Relaxed structures from a DFT study of one In atom on free-standing monolayer 1H-MoS2 with three empty S columns about one ring

They can include metastable forms and reference structures, such as a clean host or a free molecule. Learned potentials proposed many of the starting structures, and made any amorphous part.

A slab (InMo27S48, net moment 1 μB), relaxed in r2SCAN+rVV10:
76
Lattice="14.2758 8.2421 0 -14.2758 8.2421 0 0 0 17" pbc="T T F"
S -0.001 3.394 6.525
S -6.351 3.666 6.549
S 6.349 3.667 6.55
S -4.761 6.39 6.549
S 4.759 6.39 6.55
S -11.333 6.543 6.517
S 11.336 6.546 6.527
S -6.363 9.17 6.549
S -3.155 9.167 6.55
S -0.001 9.152 6.549
S 3.153 9.167 6.549
S 6.361 9.17 6.55
S -3.117 3.538 6.556
S 3.115 3.539 6.555
S -1.579 6.338 6.553
S 1.577 6.338 6.553
S -7.998 6.44 6.551
S 7.997 6.44 6.554
S -9.654 9.173 6.555
S 9.653 9.171 6.557
S -4.701 11.949 6.554
S 4.7 11.948 6.551
S -1.508 12.017 6.556
S 1.505 12.016 6.554
Mo -2.996 1.73 8.104
Mo -0.002 1.699 8.112
Mo 2.994 1.73 8.102
Mo -4.744 4.543 8.098
Mo -1.556 4.465 8.099
Mo 1.554 4.465 8.099
Mo 4.742 4.543 8.098
Mo -7.966 4.599 8.094
Mo 7.964 4.599 8.096
Mo -6.37 7.329 8.096
Mo -3.163 7.305 8.096
Mo -0.001 7.287 8.096
Mo 3.161 7.305 8.096
Mo 6.367 7.329 8.097
Mo -12.805 7.394 8.098
Mo -9.632 7.357 8.095
Mo 9.63 7.357 8.1
Mo 12.804 7.394 8.114
Mo -7.971 10.078 8.098
Mo -4.746 10.094 8.096
Mo -1.564 10.106 8.098
Mo 1.562 10.106 8.097
Mo 4.744 10.094 8.096
Mo 7.969 10.078 8.098
Mo -3.091 12.906 8.099
Mo 3.088 12.906 8.095
Mo -0.001 13.026 8.102
S -3.119 3.547 9.638
S 3.116 3.546 9.637
S -6.354 3.669 9.643
S 6.351 3.668 9.644
S -1.58 6.341 9.64
S 1.578 6.34 9.64
S -7.998 6.44 9.638
S -4.763 6.392 9.643
S 4.76 6.391 9.643
S 7.994 6.44 9.641
S -0.001 9.149 9.644
S -9.647 9.168 9.636
S -6.362 9.17 9.643
S -3.156 9.166 9.643
S 3.153 9.166 9.643
S 6.359 9.171 9.643
S 9.644 9.169 9.639
S -4.703 11.947 9.641
S 4.699 11.948 9.638
S -1.513 12.012 9.637
S 1.512 12.013 9.636
S -0.001 3.421 9.678
S -11.319 6.535 9.67
S 11.312 6.532 9.68
In -14.262 8.237 10.483

A slab (InMo27S48, net moment 1 μB), relaxed in r2SCAN+rVV10:
76
Lattice="14.2758 8.2421 0 -14.2758 8.2421 0 0 0 17" pbc="T T F"
S 0 3.272 6.359
S -3.128 3.516 6.4
S 3.128 3.517 6.399
S -1.572 6.284 6.41
S 1.57 6.284 6.41
S -7.994 6.423 6.405
S -4.756 6.37 6.4
S 4.754 6.371 6.4
S 7.992 6.423 6.405
S -11.345 6.559 6.365
S 11.342 6.557 6.367
S -3.144 9.142 6.402
S -0.001 9.124 6.402
S 3.143 9.143 6.402
S -9.619 9.153 6.397
S -6.344 9.152 6.4
S 6.343 9.152 6.4
S 9.618 9.152 6.398
S -7.917 11.893 6.4
S -4.689 11.939 6.407
S 4.686 11.94 6.407
S 7.915 11.893 6.4
S -1.506 12.009 6.403
S 1.504 12.01 6.403
Mo 0.005 1.551 7.942
Mo -1.55 4.386 7.946
Mo 1.55 4.387 7.946
Mo -4.746 4.523 7.947
Mo 4.745 4.524 7.947
Mo -0.001 7.248 7.946
Mo -9.629 7.346 7.947
Mo -6.361 7.31 7.948
Mo -3.155 7.272 7.948
Mo 3.153 7.273 7.947
Mo 6.359 7.311 7.948
Mo 9.626 7.345 7.948
Mo -12.771 7.498 7.946
Mo 12.769 7.49 7.949
Mo 11.229 9.949 7.944
Mo -11.229 9.951 7.944
Mo -7.952 10.06 7.947
Mo -4.732 10.077 7.948
Mo -1.559 10.092 7.946
Mo 1.557 10.092 7.946
Mo 4.73 10.077 7.948
Mo 7.951 10.06 7.948
Mo -6.307 12.826 7.947
Mo 6.304 12.826 7.947
Mo -3.076 12.91 7.946
Mo 3.073 12.911 7.946
Mo -0.002 13.029 7.939
S 0 3.283 9.528
S -3.126 3.517 9.489
S 3.126 3.518 9.489
S -1.571 6.283 9.482
S 1.57 6.284 9.482
S -7.994 6.422 9.49
S -4.755 6.37 9.495
S 4.754 6.371 9.495
S 7.991 6.422 9.49
S -11.341 6.556 9.529
S 11.335 6.553 9.531
S -3.143 9.142 9.492
S -0.001 9.124 9.49
S 3.142 9.143 9.492
S -9.62 9.152 9.493
S -6.344 9.152 9.495
S 6.343 9.153 9.495
S 9.619 9.152 9.493
S -7.916 11.893 9.494
S -4.688 11.939 9.487
S 4.685 11.94 9.486
S 7.915 11.894 9.494
S -1.504 12.012 9.481
S 1.503 12.013 9.48
In 0.002 16.378 10.641

A slab (InMo27S48, net moment 1 μB), relaxed in r2SCAN+rVV10:
76
Lattice="14.2758 8.2421 0 -14.2758 8.2421 0 0 0 17" pbc="T T F"
S 3.18 3.643 6.837
S -1.568 11.906 6.834
S 0.075 3.369 6.874
S -3.172 3.646 6.874
S -6.39 3.689 6.892
S 6.374 3.683 6.863
S -1.571 6.291 6.892
S -4.795 6.415 6.875
S 1.6 6.379 6.856
S 4.794 6.435 6.858
S -8.036 6.457 6.895
S 8.042 6.457 6.891
S -11.357 6.559 6.865
S -3.176 9.114 6.858
S -0.002 9.122 6.862
S -9.636 9.194 6.865
S -6.378 9.165 6.864
S 3.149 9.184 6.864
S 6.322 9.187 6.875
S 9.532 9.167 6.873
S -4.726 11.908 6.855
S 1.494 11.992 6.865
S 4.665 11.974 6.896
S -2.881 14.733 6.871
Mo 0.553 1.69 8.44
Mo -3.272 1.889 8.449
Mo 3.058 1.891 8.421
Mo -1.554 4.424 8.445
Mo 1.621 4.539 8.41
Mo -8.003 4.621 8.435
Mo -4.775 4.594 8.426
Mo 4.792 4.6 8.408
Mo -6.396 7.345 8.427
Mo -3.176 7.282 8.421
Mo 0.012 7.276 8.413
Mo 3.181 7.332 8.412
Mo -12.844 7.43 8.433
Mo -9.66 7.404 8.435
Mo 6.381 7.352 8.42
Mo 9.667 7.376 8.444
Mo -1.588 10.034 8.408
Mo -7.966 10.095 8.416
Mo -4.76 10.063 8.411
Mo 1.55 10.094 8.416
Mo 4.716 10.11 8.427
Mo 7.909 10.08 8.425
Mo -6.296 12.836 8.413
Mo -3.122 12.809 8.408
Mo -0.116 12.89 8.419
Mo 3.033 12.909 8.435
Mo -1.184 15.155 8.433
S 0.135 3.446 10.008
S -6.388 3.688 9.976
S -3.181 3.653 10.013
S 3.186 3.658 9.983
S 6.372 3.687 9.962
S -1.564 6.317 9.958
S -4.792 6.419 9.979
S 1.605 6.383 9.964
S 4.787 6.428 9.968
S 8.023 6.438 9.957
S -8.031 6.465 9.969
S -11.351 6.556 10.008
S -3.173 9.125 9.967
S -0.007 9.123 9.961
S -9.636 9.211 9.984
S -6.375 9.178 9.971
S 3.139 9.175 9.971
S 6.32 9.182 9.979
S 9.521 9.17 10.012
S -4.725 11.903 9.964
S -1.578 11.895 9.983
S 1.478 11.984 9.982
S 4.66 11.966 9.969
S -2.914 14.645 10.005
In 12.927 9.013 10.166

A slab (InMo27S48, net moment 1 μB), relaxed in r2SCAN+rVV10:
76
Lattice="14.2758 8.2421 0 -14.2758 8.2421 0 0 0 17" pbc="T T F"
In 14.126 8.16 6.505
S 11.278 6.515 7.33
S 0.044 3.339 7.358
S -3.121 3.52 7.397
S 3.157 3.584 7.373
S -6.367 3.675 7.379
S 6.368 3.679 7.379
S -1.57 6.3 7.385
S 1.581 6.329 7.384
S -4.762 6.383 7.377
S 4.764 6.411 7.376
S 7.982 6.442 7.379
S -8.007 6.452 7.385
S -11.366 6.616 7.358
S -3.151 9.144 7.378
S -0.003 9.137 7.378
S -9.596 9.189 7.373
S -6.345 9.167 7.376
S 3.145 9.174 7.377
S 6.342 9.188 7.379
S 9.616 9.162 7.378
S -4.708 11.938 7.379
S -1.536 11.993 7.377
S 1.486 12.025 7.396
S 4.668 11.979 7.386
Mo 0.229 1.586 8.923
Mo 3.085 1.785 8.919
Mo -1.54 4.413 8.923
Mo 1.576 4.446 8.924
Mo -4.747 4.539 8.923
Mo -7.983 4.613 8.925
Mo 4.764 4.568 8.926
Mo 7.968 4.603 8.928
Mo -6.367 7.329 8.925
Mo -3.157 7.281 8.924
Mo 0.001 7.269 8.925
Mo 3.161 7.31 8.925
Mo 6.361 7.344 8.926
Mo 9.611 7.348 8.922
Mo -9.642 7.389 8.924
Mo 12.776 7.378 8.892
Mo -12.791 7.654 8.923
Mo 11.231 9.928 8.922
Mo -7.941 10.088 8.926
Mo -4.737 10.083 8.926
Mo -1.571 10.092 8.923
Mo 1.554 10.108 8.922
Mo 4.725 10.114 8.924
Mo 7.952 10.083 8.924
Mo -3.109 12.895 8.921
Mo 3.049 12.949 8.923
Mo -0.065 13.008 8.921
S 0.035 3.33 10.495
S -3.122 3.518 10.455
S 3.153 3.573 10.479
S -6.364 3.675 10.47
S 6.366 3.678 10.477
S -1.571 6.299 10.463
S 1.58 6.328 10.465
S -4.76 6.381 10.472
S 4.762 6.412 10.477
S 7.986 6.445 10.473
S -8.009 6.451 10.466
S 11.322 6.539 10.486
S -11.379 6.612 10.494
S -3.149 9.145 10.471
S -0.002 9.14 10.469
S -9.608 9.191 10.479
S -6.344 9.165 10.477
S 3.143 9.176 10.471
S 6.342 9.189 10.472
S 9.623 9.165 10.471
S -4.704 11.94 10.473
S -1.529 11.998 10.47
S 1.483 12.025 10.454
S 4.667 11.979 10.463

A slab (InMo27S48, net moment 1 μB), relaxed in r2SCAN+rVV10:
76
Lattice="14.2758 8.2421 0 -14.2758 8.2421 0 0 0 17" pbc="T T F"
S -0.037 3.325 6.506
S 3.12 3.518 6.545
S -3.156 3.57 6.521
S -6.37 3.677 6.523
S 6.361 3.674 6.53
S -1.583 6.325 6.535
S 1.567 6.297 6.537
S -7.989 6.444 6.527
S -4.765 6.41 6.523
S 4.756 6.38 6.528
S 8.003 6.45 6.534
S -11.324 6.541 6.513
S 11.371 6.611 6.505
S -0.001 9.139 6.53
S 3.145 9.144 6.529
S -9.625 9.164 6.53
S -6.345 9.188 6.529
S -3.146 9.174 6.528
S 6.34 9.165 6.523
S 9.603 9.189 6.521
S 4.699 11.941 6.527
S -4.671 11.978 6.537
S -1.488 12.025 6.545
S 1.525 11.998 6.53
Mo -0.232 1.58 8.077
Mo -1.579 4.442 8.076
Mo 1.537 4.411 8.077
Mo 4.744 4.538 8.077
Mo -7.971 4.602 8.072
Mo -4.767 4.566 8.074
Mo 7.979 4.611 8.075
Mo -9.613 7.348 8.078
Mo -6.364 7.343 8.074
Mo -3.164 7.308 8.075
Mo -0.004 7.268 8.075
Mo 3.153 7.28 8.076
Mo 6.362 7.328 8.075
Mo -12.774 7.386 8.108
Mo 9.635 7.387 8.076
Mo 12.782 7.651 8.078
Mo -11.232 9.927 8.078
Mo 11.186 10.023 8.081
Mo -7.955 10.082 8.076
Mo -4.728 10.112 8.076
Mo -1.558 10.107 8.077
Mo 1.566 10.091 8.076
Mo 4.733 10.083 8.074
Mo 7.936 10.087 8.074
Mo -3.054 12.948 8.077
Mo 3.105 12.896 8.078
Mo 0.059 13.009 8.078
S -0.047 3.334 9.641
S 3.118 3.52 9.604
S -3.161 3.581 9.627
S -6.372 3.678 9.621
S 6.363 3.674 9.621
S -1.584 6.326 9.615
S 1.566 6.298 9.614
S -7.984 6.441 9.621
S -4.767 6.409 9.624
S 4.757 6.382 9.623
S 8.002 6.45 9.616
S 11.358 6.613 9.643
S 0 9.136 9.621
S 3.147 9.144 9.621
S -9.618 9.161 9.623
S -6.344 9.186 9.621
S -3.148 9.172 9.623
S 6.34 9.166 9.624
S 9.591 9.187 9.627
S 4.704 11.938 9.621
S -4.672 11.978 9.614
S -1.49 12.025 9.603
S 1.532 11.994 9.621
S -11.281 6.516 9.67
In 0.147 16.396 10.495

A slab (InMo27S48, net moment 1 μB), relaxed in r2SCAN+rVV10:
76
Lattice="14.2758 8.2421 0 -14.2758 8.2421 0 0 0 17" pbc="T T F"
In -14.12 8.159 6.506
S -11.282 6.517 7.333
S -0.047 3.333 7.359
S 3.118 3.52 7.397
S -3.161 3.582 7.374
S -6.372 3.678 7.38
S 6.363 3.675 7.379
S -1.584 6.326 7.385
S 1.566 6.298 7.386
S -7.984 6.441 7.38
S -4.767 6.409 7.377
S 4.757 6.382 7.378
S 8.001 6.45 7.384
S 11.357 6.612 7.355
S 0 9.136 7.38
S 3.146 9.144 7.38
S -9.618 9.16 7.378
S -6.344 9.187 7.379
S -3.147 9.172 7.378
S 6.34 9.167 7.377
S 9.591 9.188 7.373
S 4.703 11.938 7.381
S -4.673 11.977 7.386
S -1.49 12.025 7.397
S 1.531 11.994 7.38
Mo -0.235 1.579 8.924
Mo -1.579 4.441 8.925
Mo 1.536 4.41 8.924
Mo 4.744 4.538 8.924
Mo -7.971 4.603 8.929
Mo -4.767 4.567 8.927
Mo 7.978 4.611 8.926
Mo -9.613 7.348 8.923
Mo -6.364 7.343 8.927
Mo -3.164 7.308 8.926
Mo -0.004 7.267 8.926
Mo 3.153 7.28 8.925
Mo 6.362 7.328 8.926
Mo -12.773 7.388 8.897
Mo 9.635 7.386 8.924
Mo 12.782 7.648 8.918
Mo -11.232 9.927 8.923
Mo 11.186 10.023 8.919
Mo -7.954 10.082 8.925
Mo -4.728 10.112 8.925
Mo -1.558 10.107 8.924
Mo 1.566 10.092 8.925
Mo 4.733 10.083 8.927
Mo 7.936 10.087 8.927
Mo -3.054 12.947 8.923
Mo 3.104 12.897 8.924
Mo 0.058 13.009 8.923
S -0.038 3.324 10.494
S 3.119 3.517 10.455
S -3.157 3.57 10.479
S -6.37 3.677 10.478
S 6.361 3.674 10.471
S -1.583 6.325 10.466
S 1.567 6.297 10.464
S -7.988 6.444 10.474
S -4.765 6.41 10.478
S 4.756 6.38 10.473
S 8.004 6.45 10.466
S -11.322 6.541 10.49
S 11.373 6.611 10.493
S -0.002 9.138 10.471
S 3.145 9.144 10.472
S -9.625 9.164 10.471
S -6.345 9.188 10.472
S -3.147 9.174 10.472
S 6.34 9.165 10.478
S 9.603 9.189 10.48
S 4.699 11.94 10.474
S -4.671 11.978 10.463
S -1.488 12.025 10.456
S 1.524 11.998 10.471
